Relaxed surfaces of CdAl2S4 (I-4)

Miller indices refer to the conventional cell with roughly a = 5.5 Å, c = 10.2 Å. A slab's termination, or an adsorbate's site, needn't be the most stable one. Unless it was free, the lattice is the bulk crystal's, which may come from another functional.

A (101) slab (6 Al, 3 Cd and 12 S atoms), relaxed in r2SCAN+rVV10 with the first 7 atoms held:
21
Lattice="5.5585 0 0 -2.7792 5.7707 0 0 0 27.6276" pbc="T T F"
S 1.242 5.007 12.061
Cd 2.779 3.094 12.701
S 1.297 1.154 13.389
Al 0 5.31 13.919
S -1.242 3.579 14.659
Al 0 1.755 15.137
S 1.482 5.728 15.566
S 3.923 1.901 7.104
Cd 5.316 0.289 8.197
S 1.328 3.847 8.542
Al 2.85 2.222 8.952
S 1.606 0.502 9.846
Al -0.014 4.39 10.234
S 4.251 2.624 10.743
S 1.179 2.316 17.02
Cd 2.751 0.446 17.48
S -1.405 4.192 18.295
Al -0.015 2.491 18.917
Al 2.394 4.551 19.52
S 4.228 0.774 19.594
S 1.36 2.991 20.584

A (100) slab (8 Al, 4 Cd and 16 S atoms), relaxed in r2SCAN+rVV10:
28
Lattice="5.5585 0 0 0 10.1146 0 0 0 25.6814" pbc="T T F"
S 3.859 1.171 7.03
S 1.369 3.823 7.334
Al 2.794 2.474 8.385
Cd 5.294 0.468 8.79
Al 0.328 4.624 9.011
S 4.132 3.679 9.89
S 1.22 6.421 9.972
S 1.609 1.399 10.092
S 4.102 8.749 10.194
Al 2.759 10.098 11.406
Cd 2.813 5.11 11.502
Al 5.542 7.598 11.472
S 4.001 1.379 12.704
S 1.48 8.76 12.696
S 1.299 3.702 12.985
S 4.337 6.436 12.978
Cd 5.525 0.053 14.179
Al 2.796 2.541 14.209
Al 0.02 5.041 14.275
S 4.236 3.692 15.487
S 1.171 6.456 15.59
S 1.559 1.364 15.709
S 4.206 8.736 15.791
Al 2.451 9.681 16.67
Cd 3.044 5.525 16.891
Al 5.544 7.531 17.296
S 1.41 8.88 18.347
S 4.478 6.228 18.651

A (110) slab (16 Al, 8 Cd and 32 S atoms), relaxed in r2SCAN+rVV10:
56
Lattice="7.8609 0 0 0 10.1146 0 0 0 30.1017" pbc="T T F"
S 1.271 5.366 7.001
S 3.64 8.655 7.131
Al 2.499 6.96 7.888
S 5.598 1.387 8.4
Al 3.887 10.016 8.872
S 2.059 1.292 9.09
Al 0.532 5.476 9.108
S 6.169 6.123 9.158
Cd 7.561 0.398 9.489
Cd 5.57 3.606 9.618
S 2.079 6.739 10
S 0.168 3.73 10.713
S 4.201 8.929 10.837
Al 1.992 2.406 11.026
Al 5.902 7.473 10.978
S 7.769 8.777 11.274
S 3.789 3.678 11.353
Cd 3.94 0.017 13.028
S 1.764 1.326 12.988
Cd 0.01 4.995 12.977
S 5.742 6.381 12.961
S 6.077 1.42 13.066
Al 3.923 5.06 13.126
Al 7.814 10.089 13.108
S 2.113 6.397 13.219
S 3.986 3.71 14.934
S 0.005 8.75 14.927
Al 5.918 2.55 15.009
Al 1.943 7.607 15.093
S 7.856 3.692 15.175
S 3.875 8.768 15.167
S 5.747 1.339 16.883
Al 3.938 0.002 16.976
Al 0.047 5.031 16.994
S 1.784 6.477 17.036
S 2.119 1.324 17.141
Cd 3.921 5.075 17.074
S 6.097 6.384 17.114
Cd 7.851 10.052 17.125
S 4.072 8.736 18.749
S 0.092 3.72 18.828
Al 1.959 2.416 19.123
Al 5.869 7.463 19.076
S 3.659 3.871 19.265
S 7.693 8.788 19.389
S 5.781 1.681 20.101
Cd 2.291 8.663 20.483
Cd 0.299 5.456 20.613
S 1.692 1.066 20.944
Al 7.329 0.419 20.994
S 5.802 6.349 21.012
Al 3.974 4.959 21.229
S 2.262 6.444 21.702
Al 5.362 1.903 22.213
S 4.221 3.597 22.971
S 6.59 0.309 23.1

A (211) slab (10 Al, 5 Cd and 20 S atoms), relaxed in r2SCAN+rVV10 with the first 13 atoms held:
35
Lattice="6.405 0 0 -0.8307 10.1058 0 0 0 26.3171" pbc="T T F"
S 3.392 9.125 11
Al 4.784 4.954 11.414
S 2.686 5.633 11.885
Cd 3.993 1.33 12.018
S 1.603 2.094 12.383
S 0.226 8.681 12.804
Al 1.581 4.189 13.225
S 5.804 4.737 13.414
Al 0.791 0.566 13.828
S 5.098 1.246 14.299
Cd 5.574 7.049 14.432
S 3.184 7.812 14.797
S 2.638 4.293 15.218
S 4.113 0.842 7.595
S 2.723 7.302 7.787
S 1.484 3.608 8.133
Cd -0.027 1.639 8.547
Al 3.211 2.499 8.712
Al 2.526 9.129 8.89
S 0.371 9.789 9.387
Cd 1.704 5.924 9.517
S 5.635 6.427 9.974
S 4.774 2.988 10.243
Al 5.56 8.519 10.835
Al 3.209 9.879 15.707
S 1.854 0.375 15.788
Al 2.382 6.288 16.28
S 0.243 6.946 16.737
Cd 1.798 2.631 17.018
S 5.786 3.327 17.336
Al 5.248 5.428 17.536
S 4.212 9.901 17.672
Al 4.451 1.78 18.29
S 3.361 6.136 18.256
S 2.716 2.442 19.293
